Relaxed structures: LaHfSbO6

Films of LaHfSbO6 with (11-20) faces were cut to different thicknesses. Each has the bulk's composition, and bare surfaces. Indices refer to the conventional cell of the ordered crystal (P312). The in-plane lattice was held at the bulk's, and all atoms relaxed.

The (11-20) surface of LaHfSbO6 (P312), 5.4 Å film, relaxed in HSE06 (VASP):
18
Lattice="9.3048 0 0 0 5.1556 0 0 0 17.7458" pbc="T T F"
O 2.996 4.109 6.62
O 6.308 3.659 6.805
O 9.192 4.206 7.402
Hf 1.615 3.133 7.471
Sb 7.74 2.932 7.75
O 9.256 1.729 7.834
La 4.62 4.909 7.945
O 2.855 1.583 8.173
O 6.594 1.371 8.434
O 1.942 3.785 9.311
O 7.507 3.573 9.573
La 9.272 0.247 9.801
O 4.604 3.427 9.912
Sb 3.087 2.224 9.996
O 4.54 0.949 10.344
Hf 6.268 2.023 10.275
O 1.656 1.497 10.941
O 7.648 1.047 11.126

The (11-20) surface of LaHfSbO6 (P312), 5.4 Å film, relaxed in PBEsol (VASP):
18
Lattice="9.3151 0 0 0 5.1177 0 0 0 17.7458" pbc="T T F"
O 3.004 4.105 6.605
O 6.275 3.613 6.814
O 9.2 4.2 7.391
Hf 1.622 3.129 7.473
Sb 7.746 2.904 7.744
O 9.294 1.708 7.839
La 4.607 4.87 7.958
O 2.858 1.574 8.159
O 6.627 1.302 8.447
O 1.97 3.815 9.299
O 7.516 3.544 9.587
La 9.265 0.248 9.788
O 4.636 3.409 9.907
Sb 3.088 2.214 10.002
Hf 6.28 1.989 10.273
O 4.542 0.917 10.355
O 1.617 1.505 10.932
O 7.661 1.013 11.141

The (11-20) surface of LaHfSbO6 (P312), 5.4 Å film, relaxed in r2SCAN (VASP):
18
Lattice="9.3228 0 0 0 5.1467 0 0 0 17.7458" pbc="T T F"
O 2.992 4.114 6.592
O 6.302 3.619 6.81
O 9.199 4.202 7.384
Hf 1.617 3.139 7.465
Sb 7.757 2.911 7.746
O 9.294 1.721 7.844
La 4.617 4.901 7.934
O 2.865 1.594 8.169
O 6.633 1.331 8.448
O 1.971 3.816 9.297
O 7.527 3.553 9.576
La 9.278 0.245 9.812
O 4.632 3.425 9.902
Sb 3.095 2.235 10
Hf 6.279 2.007 10.281
O 4.538 0.945 10.362
O 1.641 1.527 10.936
O 7.654 1.033 11.154

The (11-20) surface of LaHfSbO6 (P312), 8.1 Å film, relaxed in HSE06 (VASP):
27
Lattice="9.3048 0 0 0 5.1556 0 0 0 20.4349" pbc="T T F"
O 6.348 3.554 6.656
O 9.257 3.629 6.742
O 2.993 3.887 6.666
Hf 1.63 2.859 7.52
Sb 7.773 2.724 7.592
La 4.727 4.966 7.569
O 9.221 1.51 8.164
O 2.936 1.548 8.525
O 6.444 1.49 8.467
O 7.59 3.754 9.246
O 1.683 3.718 9.32
O 4.575 3.698 9.554
La 9.26 0 10.217
Sb 3.068 2.578 10.217
Hf 6.191 2.578 10.217
O 4.575 1.458 10.881
O 1.683 1.438 11.115
O 7.59 1.402 11.189
O 2.936 3.608 11.91
O 6.444 3.666 11.967
O 9.221 3.645 12.27
Sb 7.773 2.432 12.843
La 4.727 0.19 12.866
Hf 1.63 2.297 12.914
O 9.257 1.527 13.693
O 2.993 1.269 13.769
O 6.348 1.602 13.779

The (11-20) surface of LaHfSbO6 (P312), 8.1 Å film, relaxed in PBEsol (VASP):
27
Lattice="9.3151 0 0 0 5.1177 0 0 0 20.4349" pbc="T T F"
O 6.326 3.527 6.66
O 9.274 3.608 6.719
O 2.997 3.884 6.671
Hf 1.634 2.841 7.525
Sb 7.782 2.691 7.578
La 4.731 4.944 7.584
O 9.252 1.482 8.177
O 6.453 1.448 8.479
O 2.941 1.518 8.512
O 7.595 3.737 9.242
O 1.677 3.712 9.319
O 4.59 3.691 9.561
La 9.257 0 10.217
Sb 3.073 2.559 10.217
Hf 6.206 2.559 10.217
O 4.59 1.427 10.873
O 1.677 1.406 11.116
O 7.595 1.38 11.192
O 2.941 3.599 11.923
O 6.453 3.67 11.956
O 9.252 3.636 12.258
La 4.731 0.174 12.851
Hf 1.634 2.276 12.91
Sb 7.782 2.427 12.856
O 9.274 1.509 13.716
O 2.997 1.234 13.764
O 6.326 1.591 13.775

The (11-20) surface of LaHfSbO6 (P312), 8.1 Å film, relaxed in r2SCAN (VASP):
27
Lattice="9.3228 0 0 0 5.1467 0 0 0 20.4349" pbc="T T F"
O 6.346 3.528 6.65
O 9.273 3.643 6.747
O 2.995 3.894 6.661
Hf 1.632 2.861 7.519
Sb 7.788 2.709 7.579
La 4.735 4.976 7.573
O 9.25 1.501 8.157
O 2.944 1.543 8.519
O 6.469 1.467 8.478
O 7.599 3.746 9.235
O 1.689 3.719 9.322
O 4.586 3.7 9.562
La 9.267 0 10.217
Sb 3.076 2.573 10.217
Hf 6.207 2.573 10.217
O 4.586 1.447 10.873
O 1.689 1.428 11.113
O 7.599 1.401 11.2
O 2.944 3.604 11.916
O 6.469 3.679 11.957
O 9.25 3.645 12.277
La 4.735 0.171 12.862
Hf 1.632 2.286 12.916
Sb 7.788 2.438 12.856
O 9.273 1.504 13.688
O 2.995 1.253 13.774
O 6.346 1.619 13.785

The (11-20) surface of LaHfSbO6 (P312), 10.8 Å film, relaxed in HSE06 (VASP):
36
Lattice="9.3048 0 0 0 5.1556 0 0 0 23.1239" pbc="T T F"
O 3.007 3.906 6.635
O 6.328 3.49 6.683
O 9.236 3.722 6.823
Hf 1.631 2.907 7.504
Sb 7.776 2.748 7.641
La 4.726 4.944 7.587
O 9.25 1.53 8.115
O 6.53 1.424 8.528
O 2.914 1.528 8.466
O 1.711 3.736 9.304
O 7.585 3.729 9.317
O 4.605 3.609 9.505
La 9.26 0.127 10.128
Sb 3.083 2.514 10.171
Hf 6.184 2.472 10.262
O 4.556 1.392 10.898
O 1.669 1.524 11.117
O 7.648 1.496 11.319
O 2.995 3.659 11.805
O 6.321 3.632 12.007
O 9.209 3.764 12.226
Hf 1.532 2.684 12.862
Sb 7.735 2.641 12.953
La 4.608 5.028 12.995
O 9.257 1.547 13.619
O 2.933 1.426 13.807
O 6.363 1.419 13.82
O 1.878 3.732 14.596
O 7.566 3.628 14.658
O 4.598 3.626 15.009
La 0.074 0.211 15.537
Sb 3.124 2.407 15.482
Hf 6.284 2.249 15.62
O 4.583 1.434 16.301
O 1.676 1.666 16.441
O 7.66 1.25 16.489

The (11-20) surface of LaHfSbO6 (P312), 10.8 Å film, relaxed in PBEsol (VASP):
36
Lattice="9.3151 0 0 0 5.1177 0 0 0 23.1239" pbc="T T F"
O 3.017 3.901 6.638
O 6.306 3.472 6.693
O 9.252 3.725 6.818
Hf 1.634 2.897 7.51
Sb 7.786 2.727 7.635
La 4.727 4.928 7.604
O 9.284 1.507 8.113
O 6.549 1.376 8.536
O 2.91 1.495 8.453
O 1.705 3.731 9.307
O 7.591 3.707 9.33
O 4.62 3.585 9.502
La 9.263 0.128 10.12
Sb 3.087 2.487 10.173
Hf 6.193 2.441 10.261
O 4.568 1.349 10.901
O 1.658 1.498 11.128
O 7.659 1.465 11.317
O 3.001 3.653 11.807
O 6.316 3.619 11.996
O 9.225 3.769 12.223
Hf 1.535 2.677 12.863
Sb 7.744 2.631 12.951
La 4.605 4.99 13.004
O 9.277 1.532 13.622
O 2.933 1.41 13.794
O 6.363 1.387 13.817
O 1.892 3.741 14.587
O 7.567 3.622 14.671
O 4.627 3.611 15.01
La 0.069 0.189 15.52
Sb 3.128 2.391 15.489
Hf 6.292 2.221 15.614
O 4.595 1.393 16.306
O 1.649 1.646 16.431
O 7.674 1.217 16.486

The (11-20) surface of LaHfSbO6 (P312), 10.8 Å film, relaxed in r2SCAN (VASP):
36
Lattice="9.3228 0 0 0 5.1467 0 0 0 23.1239" pbc="T T F"
O 3.014 3.913 6.628
O 6.326 3.47 6.68
O 9.251 3.761 6.851
Hf 1.632 2.915 7.501
Sb 7.791 2.744 7.634
La 4.733 4.96 7.594
O 9.282 1.528 8.089
O 6.565 1.398 8.539
O 2.912 1.518 8.46
O 1.719 3.737 9.307
O 7.592 3.72 9.318
O 4.616 3.596 9.501
La 9.27 0.129 10.11
Sb 3.09 2.504 10.17
Hf 6.196 2.46 10.265
O 4.564 1.371 10.894
O 1.67 1.517 11.119
O 7.665 1.488 11.323
O 3.004 3.658 11.801
O 6.331 3.63 12.004
O 9.226 3.776 12.23
Hf 1.535 2.687 12.859
Sb 7.752 2.642 12.954
La 4.609 5.017 13.013
O 9.278 1.551 13.623
O 2.93 1.427 13.806
O 6.38 1.41 13.817
O 1.904 3.749 14.585
O 7.573 3.629 14.664
O 4.62 3.619 15.035
La 0.072 0.187 15.53
Sb 3.13 2.403 15.49
Hf 6.293 2.231 15.623
O 4.59 1.385 16.273
O 1.665 1.677 16.444
O 7.676 1.234 16.496
